Relaxed structures from a DFT study of the etch step *CuI + *I → CuI2(g) (the Cu is an adatom, and takes I from the terrace) on Cu(100) with 3.9 I per nm² on its terrace

They can include metastable forms and reference structures, such as a clean host or a free molecule. Learned potentials proposed many of the starting structures, and made any amorphous part.

A slab (Cu65I5), relaxed in r2SCAN+rVV10 with the first 32 atoms held:
70
Lattice="10.07 0 0 0 10.07 0 0 0 22.5" pbc="T T F"
Cu 1.259 1.259 6
Cu 3.776 1.259 6
Cu 6.294 1.259 6
Cu 8.811 1.259 6
Cu 1.259 3.776 6
Cu 3.776 3.776 6
Cu 6.294 3.776 6
Cu 8.811 3.776 6
Cu 1.259 6.294 6
Cu 3.776 6.294 6
Cu 6.294 6.294 6
Cu 8.811 6.294 6
Cu 1.259 8.811 6
Cu 3.776 8.811 6
Cu 6.294 8.811 6
Cu 8.811 8.811 6
Cu 0 0 7.78
Cu 2.518 0 7.78
Cu 5.035 0 7.78
Cu 7.552 0 7.78
Cu 0 2.518 7.78
Cu 2.518 2.518 7.78
Cu 5.035 2.518 7.78
Cu 7.552 2.518 7.78
Cu 0 5.035 7.78
Cu 2.518 5.035 7.78
Cu 5.035 5.035 7.78
Cu 7.552 5.035 7.78
Cu 0 7.552 7.78
Cu 2.518 7.552 7.78
Cu 5.035 7.552 7.78
Cu 7.552 7.552 7.78
Cu 3.774 6.29 9.548
Cu 1.229 1.272 9.601
Cu 3.782 1.271 9.568
Cu 6.3 1.268 9.592
Cu 8.8 1.254 9.597
Cu 1.245 3.773 9.556
Cu 3.781 3.77 9.569
Cu 6.289 3.758 9.596
Cu 8.771 3.768 9.582
Cu 1.268 6.297 9.596
Cu 6.314 6.279 9.614
Cu 8.817 6.29 9.563
Cu 1.275 8.803 9.559
Cu 3.796 8.827 9.558
Cu 6.317 8.822 9.573
Cu 8.808 8.813 9.577
Cu 2.509 0.016 11.271
Cu 2.474 2.49 11.338
Cu 0 5.048 11.306
Cu 5.017 5.013 11.348
Cu 2.483 5.077 11.311
Cu 0.079 7.524 11.317
Cu 5.051 7.577 11.274
Cu 5.002 10.055 11.344
Cu 0.032 -0.001 11.363
Cu 4.995 2.517 11.401
Cu 7.538 2.521 11.415
Cu 10.051 2.496 11.359
Cu 7.505 5.049 11.432
Cu 7.585 7.535 11.383
Cu 2.559 7.592 11.371
Cu 7.582 10.047 11.39
Cu 6.137 6.386 12.985
I 6.222 1.144 13.391
I 3.405 3.845 13.41
I 9.053 3.946 13.429
I 9.113 8.542 13.447
I 3.972 7.801 13.726

A slab (Cu65I5), relaxed in r2SCAN+rVV10 with the first 32 atoms held:
70
Lattice="10.07 0 0 0 10.07 0 0 0 22.5" pbc="T T F"
Cu 1.259 1.259 6
Cu 3.776 1.259 6
Cu 6.294 1.259 6
Cu 8.811 1.259 6
Cu 1.259 3.776 6
Cu 3.776 3.776 6
Cu 6.294 3.776 6
Cu 8.811 3.776 6
Cu 1.259 6.294 6
Cu 3.776 6.294 6
Cu 6.294 6.294 6
Cu 8.811 6.294 6
Cu 1.259 8.811 6
Cu 3.776 8.811 6
Cu 6.294 8.811 6
Cu 8.811 8.811 6
Cu 0 0 7.78
Cu 2.518 0 7.78
Cu 5.035 0 7.78
Cu 7.552 0 7.78
Cu 0 2.518 7.78
Cu 2.518 2.518 7.78
Cu 5.035 2.518 7.78
Cu 7.552 2.518 7.78
Cu 0 5.035 7.78
Cu 2.518 5.035 7.78
Cu 5.035 5.035 7.78
Cu 7.552 5.035 7.78
Cu 0 7.552 7.78
Cu 2.518 7.552 7.78
Cu 5.035 7.552 7.78
Cu 7.552 7.552 7.78
Cu 3.783 6.299 9.534
Cu 1.251 1.242 9.614
Cu 3.773 1.234 9.593
Cu 6.301 1.257 9.595
Cu 8.806 1.282 9.603
Cu 3.776 3.733 9.571
Cu 1.25 3.753 9.558
Cu 6.309 3.776 9.561
Cu 8.801 3.776 9.579
Cu 1.253 6.292 9.574
Cu 6.303 6.319 9.602
Cu 8.804 6.304 9.559
Cu 1.266 8.816 9.564
Cu 3.792 8.814 9.576
Cu 6.293 8.826 9.597
Cu 8.796 8.837 9.554
Cu 0.003 0.024 11.343
Cu 5.029 2.541 11.329
Cu 2.532 5.017 11.263
Cu 5.021 5.034 11.296
Cu 0.057 5.068 11.31
Cu 7.498 5.095 11.344
Cu 0.023 7.547 11.297
Cu 2.489 7.48 11.313
Cu 7.563 0.033 11.407
Cu 2.474 2.463 11.374
Cu 10.064 2.532 11.385
Cu 7.575 2.564 11.409
Cu 5.061 7.51 11.365
Cu 7.549 7.588 11.35
Cu 2.512 10.026 11.378
Cu 5.032 10.043 11.402
Cu 3.755 3.819 12.934
I 6.183 1.39 13.419
I 8.846 4.267 13.402
I 3.631 8.451 13.409
I 9.027 8.672 13.388
I 2.121 2.231 14.014

A slab (Cu65I5), relaxed in r2SCAN+rVV10 with the first 32 atoms held:
70
Lattice="10.07 0 0 0 10.07 0 0 0 22.5" pbc="T T F"
Cu 1.259 1.259 6
Cu 3.776 1.259 6
Cu 6.294 1.259 6
Cu 8.811 1.259 6
Cu 1.259 3.776 6
Cu 3.776 3.776 6
Cu 6.294 3.776 6
Cu 8.811 3.776 6
Cu 1.259 6.294 6
Cu 3.776 6.294 6
Cu 6.294 6.294 6
Cu 8.811 6.294 6
Cu 1.259 8.811 6
Cu 3.776 8.811 6
Cu 6.294 8.811 6
Cu 8.811 8.811 6
Cu 0 0 7.78
Cu 2.518 0 7.78
Cu 5.035 0 7.78
Cu 7.552 0 7.78
Cu 0 2.518 7.78
Cu 2.518 2.518 7.78
Cu 5.035 2.518 7.78
Cu 7.552 2.518 7.78
Cu 0 5.035 7.78
Cu 2.518 5.035 7.78
Cu 5.035 5.035 7.78
Cu 7.552 5.035 7.78
Cu 0 7.552 7.78
Cu 2.518 7.552 7.78
Cu 5.035 7.552 7.78
Cu 7.552 7.552 7.78
Cu 1.259 1.26 9.606
Cu 3.78 1.258 9.562
Cu 6.294 1.258 9.629
Cu 8.809 1.259 9.562
Cu 1.259 3.779 9.562
Cu 3.783 3.782 9.554
Cu 6.295 3.773 9.571
Cu 8.806 3.782 9.554
Cu 1.258 6.294 9.629
Cu 3.774 6.293 9.571
Cu 6.294 6.294 9.624
Cu 8.816 6.294 9.571
Cu 1.26 8.809 9.562
Cu 3.781 8.805 9.553
Cu 6.293 8.815 9.57
Cu 8.805 8.805 9.554
Cu 0.016 0.016 11.329
Cu 2.501 0.016 11.33
Cu 5.045 0.006 11.347
Cu 7.542 0.007 11.348
Cu 0.017 2.501 11.33
Cu 2.502 2.501 11.33
Cu 5.046 2.509 11.349
Cu 7.542 2.51 11.348
Cu 0.009 5.046 11.347
Cu 2.512 5.045 11.347
Cu 0.006 7.542 11.348
Cu 2.509 7.54 11.348
Cu 5.046 5.043 11.365
Cu 7.545 5.044 11.364
Cu 5.043 7.543 11.366
Cu 7.542 7.544 11.365
Cu 6.295 6.292 13.063
I 3.687 3.69 13.358
I 8.9 3.691 13.356
I 3.685 8.896 13.358
I 8.898 8.897 13.357
I 6.276 6.302 15.484

A slab (Cu65I5), relaxed in r2SCAN+rVV10 with the first 32 atoms held:
70
Lattice="10.07 0 0 0 10.07 0 0 0 20" pbc="T T F"
Cu 1.259 1.259 6
Cu 3.776 1.259 6
Cu 6.294 1.259 6
Cu 8.811 1.259 6
Cu 1.259 3.776 6
Cu 3.776 3.776 6
Cu 6.294 3.776 6
Cu 8.811 3.776 6
Cu 1.259 6.294 6
Cu 3.776 6.294 6
Cu 6.294 6.294 6
Cu 8.811 6.294 6
Cu 1.259 8.811 6
Cu 3.776 8.811 6
Cu 6.294 8.811 6
Cu 8.811 8.811 6
Cu 0 0 7.78
Cu 2.518 0 7.78
Cu 5.035 0 7.78
Cu 7.552 0 7.78
Cu 0 2.518 7.78
Cu 2.518 2.518 7.78
Cu 5.035 2.518 7.78
Cu 7.552 2.518 7.78
Cu 0 5.035 7.78
Cu 2.518 5.035 7.78
Cu 5.035 5.035 7.78
Cu 7.552 5.035 7.78
Cu 0 7.552 7.78
Cu 2.518 7.552 7.78
Cu 5.035 7.552 7.78
Cu 7.552 7.552 7.78
Cu 3.772 6.291 9.547
Cu 1.229 1.273 9.6
Cu 3.781 1.269 9.567
Cu 6.301 1.269 9.593
Cu 8.799 1.252 9.597
Cu 1.245 3.776 9.557
Cu 3.781 3.769 9.568
Cu 6.288 3.759 9.594
Cu 8.773 3.769 9.58
Cu 1.27 6.299 9.598
Cu 6.314 6.281 9.611
Cu 8.818 6.29 9.563
Cu 1.272 8.804 9.558
Cu 3.794 8.825 9.556
Cu 6.317 8.822 9.573
Cu 8.806 8.814 9.576
Cu 2.509 0.013 11.27
Cu 2.473 2.486 11.339
Cu 5.019 5.015 11.341
Cu 0.003 5.051 11.307
Cu 2.486 5.076 11.313
Cu 0.08 7.526 11.319
Cu 5.049 7.576 11.275
Cu 5.001 10.055 11.341
Cu 4.994 2.52 11.4
Cu 7.537 2.522 11.411
Cu 10.051 2.494 11.358
Cu 7.506 5.05 11.424
Cu 7.58 7.535 11.379
Cu 2.56 7.59 11.371
Cu 7.582 10.046 11.395
Cu 0.033 10.068 11.363
Cu 6.139 6.379 12.984
I 6.216 1.145 13.386
I 3.396 3.836 13.407
I 9.045 3.944 13.42
I 9.101 8.537 13.446
I 3.989 7.797 13.735

A slab (Cu64I3), relaxed in r2SCAN+rVV10 with the first 32 atoms held:
67
Lattice="10.07 0 0 0 10.07 0 0 0 20" pbc="T T F"
Cu 1.259 1.259 6
Cu 3.776 1.259 6
Cu 6.294 1.259 6
Cu 8.811 1.259 6
Cu 1.259 3.776 6
Cu 3.776 3.776 6
Cu 6.294 3.776 6
Cu 8.811 3.776 6
Cu 1.259 6.294 6
Cu 3.776 6.294 6
Cu 6.294 6.294 6
Cu 8.811 6.294 6
Cu 1.259 8.811 6
Cu 3.776 8.811 6
Cu 6.294 8.811 6
Cu 8.811 8.811 6
Cu 0 0 7.78
Cu 2.518 0 7.78
Cu 5.035 0 7.78
Cu 7.552 0 7.78
Cu 0 2.518 7.78
Cu 2.518 2.518 7.78
Cu 5.035 2.518 7.78
Cu 7.552 2.518 7.78
Cu 0 5.035 7.78
Cu 2.518 5.035 7.78
Cu 5.035 5.035 7.78
Cu 7.552 5.035 7.78
Cu 0 7.552 7.78
Cu 2.518 7.552 7.78
Cu 5.035 7.552 7.78
Cu 7.552 7.552 7.78
Cu 1.261 8.826 9.536
Cu 1.258 1.307 9.592
Cu 3.792 1.268 9.585
Cu 6.293 1.264 9.599
Cu 8.797 1.268 9.585
Cu 6.297 3.745 9.61
Cu 1.259 3.793 9.587
Cu 3.786 3.761 9.574
Cu 8.802 3.759 9.574
Cu 6.293 6.246 9.588
Cu 1.258 6.283 9.587
Cu 3.775 6.282 9.557
Cu 8.814 6.283 9.558
Cu 3.791 8.827 9.572
Cu 6.293 8.816 9.564
Cu 8.798 8.826 9.573
Cu 0.024 0.009 11.288
Cu 2.493 0.008 11.287
Cu 0.014 5.11 11.341
Cu 2.505 5.109 11.341
Cu 5.035 7.518 11.278
Cu 7.552 7.517 11.277
Cu 2.517 7.599 11.28
Cu 10.068 7.598 11.28
Cu 0.01 2.504 11.363
Cu 2.51 2.505 11.362
Cu 5.036 2.492 11.424
Cu 7.553 2.491 11.423
Cu 5.052 5.039 11.359
Cu 7.537 5.038 11.359
Cu 4.979 10.003 11.36
Cu 7.609 10.002 11.359
I 6.298 0.872 13.421
I 3.609 3.92 13.392
I 8.986 3.918 13.392

A slab (Cu64I3), relaxed in r2SCAN+rVV10 with the first 32 atoms held:
67
Lattice="10.07 0 0 0 10.07 0 0 0 20" pbc="T T F"
Cu 1.259 1.259 6
Cu 3.776 1.259 6
Cu 6.294 1.259 6
Cu 8.811 1.259 6
Cu 1.259 3.776 6
Cu 3.776 3.776 6
Cu 6.294 3.776 6
Cu 8.811 3.776 6
Cu 1.259 6.294 6
Cu 3.776 6.294 6
Cu 6.294 6.294 6
Cu 8.811 6.294 6
Cu 1.259 8.811 6
Cu 3.776 8.811 6
Cu 6.294 8.811 6
Cu 8.811 8.811 6
Cu 0 0 7.78
Cu 2.518 0 7.78
Cu 5.035 0 7.78
Cu 7.552 0 7.78
Cu 0 2.518 7.78
Cu 2.518 2.518 7.78
Cu 5.035 2.518 7.78
Cu 7.552 2.518 7.78
Cu 0 5.035 7.78
Cu 2.518 5.035 7.78
Cu 5.035 5.035 7.78
Cu 7.552 5.035 7.78
Cu 0 7.552 7.78
Cu 2.518 7.552 7.78
Cu 5.035 7.552 7.78
Cu 7.552 7.552 7.78
Cu 3.778 1.258 9.549
Cu 8.812 6.294 9.546
Cu 1.245 1.26 9.56
Cu 6.307 1.258 9.561
Cu 8.812 1.258 9.564
Cu 1.246 3.791 9.613
Cu 3.777 3.789 9.562
Cu 6.307 3.79 9.611
Cu 8.812 3.768 9.582
Cu 1.267 6.294 9.581
Cu 3.777 6.293 9.564
Cu 6.286 6.295 9.581
Cu 1.245 8.799 9.613
Cu 3.776 8.797 9.561
Cu 6.307 8.799 9.613
Cu 8.81 8.819 9.583
Cu 2.535 0.016 11.285
Cu 5.019 0.015 11.287
Cu 2.535 2.5 11.287
Cu 5.019 2.5 11.286
Cu 0.012 5.024 11.346
Cu 7.545 5.027 11.344
Cu 0.008 7.561 11.347
Cu 7.541 7.562 11.348
Cu 0.033 2.528 11.357
Cu 7.52 2.531 11.352
Cu 2.509 5 11.357
Cu 5.049 5.003 11.357
Cu 2.504 7.585 11.355
Cu 5.045 7.584 11.358
Cu 0.035 10.059 11.36
Cu 7.52 10.061 11.36
I 8.807 1.261 13.376
I 3.773 6.298 13.376
I 8.818 6.289 13.375

A slab (Cu64I3), relaxed in r2SCAN+rVV10 with the first 32 atoms held:
67
Lattice="10.07 0 0 0 10.07 0 0 0 20" pbc="T T F"
Cu 1.259 1.259 6
Cu 3.776 1.259 6
Cu 6.294 1.259 6
Cu 8.811 1.259 6
Cu 1.259 3.776 6
Cu 3.776 3.776 6
Cu 6.294 3.776 6
Cu 8.811 3.776 6
Cu 1.259 6.294 6
Cu 3.776 6.294 6
Cu 6.294 6.294 6
Cu 8.811 6.294 6
Cu 1.259 8.811 6
Cu 3.776 8.811 6
Cu 6.294 8.811 6
Cu 8.811 8.811 6
Cu 0 0 7.78
Cu 2.518 0 7.78
Cu 5.035 0 7.78
Cu 7.552 0 7.78
Cu 0 2.518 7.78
Cu 2.518 2.518 7.78
Cu 5.035 2.518 7.78
Cu 7.552 2.518 7.78
Cu 0 5.035 7.78
Cu 2.518 5.035 7.78
Cu 5.035 5.035 7.78
Cu 7.552 5.035 7.78
Cu 0 7.552 7.78
Cu 2.518 7.552 7.78
Cu 5.035 7.552 7.78
Cu 7.552 7.552 7.78
Cu 1.262 8.808 9.55
Cu 1.26 1.249 9.59
Cu 8.821 1.249 9.562
Cu 3.753 1.252 9.585
Cu 6.271 1.289 9.565
Cu 1.268 3.766 9.556
Cu 3.786 3.778 9.574
Cu 6.274 3.797 9.603
Cu 8.782 3.799 9.564
Cu 1.282 6.285 9.584
Cu 3.785 6.285 9.61
Cu 6.291 6.284 9.574
Cu 8.818 6.318 9.586
Cu 3.784 8.786 9.585
Cu 6.305 8.803 9.556
Cu 8.821 8.809 9.593
Cu 7.532 0.047 11.28
Cu 2.445 2.469 11.345
Cu 7.549 2.523 11.294
Cu 10.025 2.539 11.279
Cu 0.004 5.016 11.272
Cu 0.016 7.517 11.349
Cu 7.596 7.625 11.345
Cu 2.553 10.051 11.35
Cu 5.054 10.066 11.274
Cu 10.04 0.032 11.36
Cu 5.045 2.484 11.373
Cu 2.489 5.022 11.359
Cu 5.035 5.039 11.417
Cu 7.589 5.026 11.37
Cu 2.551 7.515 11.358
Cu 5.045 7.582 11.36
I 3.609 3.6 13.398
I 6.471 6.463 13.402
I 1.259 8.804 13.376

A slab (Cu65I5), relaxed in r2SCAN+rVV10 with the first 32 atoms held:
70
Lattice="10.07 0 0 0 10.07 0 0 0 20" pbc="T T F"
Cu 1.259 1.259 6
Cu 3.776 1.259 6
Cu 6.294 1.259 6
Cu 8.811 1.259 6
Cu 1.259 3.776 6
Cu 3.776 3.776 6
Cu 6.294 3.776 6
Cu 8.811 3.776 6
Cu 1.259 6.294 6
Cu 3.776 6.294 6
Cu 6.294 6.294 6
Cu 8.811 6.294 6
Cu 1.259 8.811 6
Cu 3.776 8.811 6
Cu 6.294 8.811 6
Cu 8.811 8.811 6
Cu 0 0 7.78
Cu 2.518 0 7.78
Cu 5.035 0 7.78
Cu 7.552 0 7.78
Cu 0 2.518 7.78
Cu 2.518 2.518 7.78
Cu 5.035 2.518 7.78
Cu 7.552 2.518 7.78
Cu 0 5.035 7.78
Cu 2.518 5.035 7.78
Cu 5.035 5.035 7.78
Cu 7.552 5.035 7.78
Cu 0 7.552 7.78
Cu 2.518 7.552 7.78
Cu 5.035 7.552 7.78
Cu 7.552 7.552 7.78
Cu 8.81 3.775 9.545
Cu 3.746 6.301 9.55
Cu 6.285 8.844 9.55
Cu 8.82 1.236 9.602
Cu 1.261 1.256 9.595
Cu 3.774 1.255 9.561
Cu 6.313 1.265 9.591
Cu 1.283 3.768 9.602
Cu 3.784 3.778 9.573
Cu 6.298 3.77 9.592
Cu 1.25 6.272 9.592
Cu 6.307 6.281 9.574
Cu 8.819 6.293 9.593
Cu 1.267 8.813 9.561
Cu 3.751 8.838 9.582
Cu 8.811 8.803 9.572
Cu 4.991 7.597 11.214
Cu 10.058 0.006 11.347
Cu 0.024 2.494 11.346
Cu 2.513 2.531 11.349
Cu 5.084 2.544 11.33
Cu 7.57 2.497 11.348
Cu 0.02 5.017 11.347
Cu 5.04 5.042 11.323
Cu 7.547 7.547 11.324
Cu 10.044 7.503 11.331
Cu 5.044 0.005 11.368
Cu 2.523 5.036 11.37
Cu 7.533 5.054 11.388
Cu 2.514 7.543 11.369
Cu 2.521 10.066 11.409
Cu 7.553 10.065 11.367
Cu 6.132 6.454 12.965
I 3.88 1.451 13.386
I 8.826 3.762 13.408
I 1.066 8.708 13.386
I 3.805 5.569 13.716
I 7.01 8.785 13.71

A slab (Cu65I5), relaxed in r2SCAN+rVV10 with the first 32 atoms held:
70
Lattice="10.07 0 0 0 10.07 0 0 0 20" pbc="T T F"
Cu 1.259 1.259 6
Cu 3.776 1.259 6
Cu 6.294 1.259 6
Cu 8.811 1.259 6
Cu 1.259 3.776 6
Cu 3.776 3.776 6
Cu 6.294 3.776 6
Cu 8.811 3.776 6
Cu 1.259 6.294 6
Cu 3.776 6.294 6
Cu 6.294 6.294 6
Cu 8.811 6.294 6
Cu 1.259 8.811 6
Cu 3.776 8.811 6
Cu 6.294 8.811 6
Cu 8.811 8.811 6
Cu 0 0 7.78
Cu 2.518 0 7.78
Cu 5.035 0 7.78
Cu 7.552 0 7.78
Cu 0 2.518 7.78
Cu 2.518 2.518 7.78
Cu 5.035 2.518 7.78
Cu 7.552 2.518 7.78
Cu 0 5.035 7.78
Cu 2.518 5.035 7.78
Cu 5.035 5.035 7.78
Cu 7.552 5.035 7.78
Cu 0 7.552 7.78
Cu 2.518 7.552 7.78
Cu 5.035 7.552 7.78
Cu 7.552 7.552 7.78
Cu 6.305 3.767 9.531
Cu 1.254 1.243 9.56
Cu 3.798 1.249 9.584
Cu 6.304 1.248 9.607
Cu 8.815 1.265 9.593
Cu 1.263 3.77 9.564
Cu 3.771 3.763 9.578
Cu 8.831 3.778 9.602
Cu 1.244 6.312 9.565
Cu 3.76 6.294 9.554
Cu 6.298 6.31 9.58
Cu 8.811 6.298 9.582
Cu 1.245 8.808 9.614
Cu 3.737 8.816 9.584
Cu 6.293 8.827 9.558
Cu 8.827 8.815 9.581
Cu 7.526 0.053 11.349
Cu 0.015 2.515 11.347
Cu 2.59 2.533 11.321
Cu 5.074 2.5 11.345
Cu 2.547 5.015 11.31
Cu 5.011 5.009 11.269
Cu 10.043 5.012 11.335
Cu 7.551 5.057 11.338
Cu 7.527 7.547 11.335
Cu 4.997 7.552 11.282
Cu 2.515 -0.001 11.356
Cu 10.067 0 11.41
Cu 7.584 2.543 11.354
Cu 10.062 7.544 11.414
Cu 2.505 7.554 11.381
Cu 5.022 10.061 11.365
Cu 6.154 6.304 12.988
I 1.461 1.469 13.406
I 1.298 5.975 13.395
I 8.585 8.852 13.415
I 6.413 3.777 13.61
I 4.639 8.32 13.766

A slab (Cu65I5), relaxed in r2SCAN+rVV10 with the first 32 atoms held:
70
Lattice="10.07 0 0 0 10.07 0 0 0 20" pbc="T T F"
Cu 1.259 1.259 6
Cu 3.776 1.259 6
Cu 6.294 1.259 6
Cu 8.811 1.259 6
Cu 1.259 3.776 6
Cu 3.776 3.776 6
Cu 6.294 3.776 6
Cu 8.811 3.776 6
Cu 1.259 6.294 6
Cu 3.776 6.294 6
Cu 6.294 6.294 6
Cu 8.811 6.294 6
Cu 1.259 8.811 6
Cu 3.776 8.811 6
Cu 6.294 8.811 6
Cu 8.811 8.811 6
Cu 0 0 7.78
Cu 2.518 0 7.78
Cu 5.035 0 7.78
Cu 7.552 0 7.78
Cu 0 2.518 7.78
Cu 2.518 2.518 7.78
Cu 5.035 2.518 7.78
Cu 7.552 2.518 7.78
Cu 0 5.035 7.78
Cu 2.518 5.035 7.78
Cu 5.035 5.035 7.78
Cu 7.552 5.035 7.78
Cu 0 7.552 7.78
Cu 2.518 7.552 7.78
Cu 5.035 7.552 7.78
Cu 7.552 7.552 7.78
Cu 6.294 6.298 9.547
Cu 1.259 1.275 9.6
Cu 3.759 1.274 9.566
Cu 6.294 1.254 9.562
Cu 8.828 1.274 9.566
Cu 6.294 3.739 9.583
Cu 1.259 3.766 9.586
Cu 3.762 3.774 9.582
Cu 8.825 3.774 9.582
Cu 1.259 6.312 9.601
Cu 3.75 6.284 9.564
Cu 8.837 6.283 9.564
Cu 1.259 8.821 9.64
Cu 3.765 8.811 9.56
Cu 6.294 8.814 9.585
Cu 8.823 8.811 9.56
Cu 5.05 5.006 11.291
Cu 7.537 5.006 11.29
Cu 7.561 7.55 11.297
Cu 5.027 7.55 11.298
Cu 5.052 10.039 11.303
Cu 7.536 10.038 11.303
Cu 0.013 0.005 11.363
Cu 2.505 0.006 11.364
Cu 2.526 2.528 11.413
Cu 5.047 2.535 11.353
Cu 7.54 2.535 11.353
Cu 10.061 2.527 11.413
Cu 2.548 5.068 11.359
Cu 10.039 5.068 11.36
Cu 0.002 7.572 11.39
Cu 2.515 7.572 11.391
Cu 6.294 6.279 12.954
I 4.004 1.119 13.386
I 8.582 1.12 13.386
I 1.258 3.961 13.392
I 3.938 7.008 13.735
I 8.647 7.008 13.736
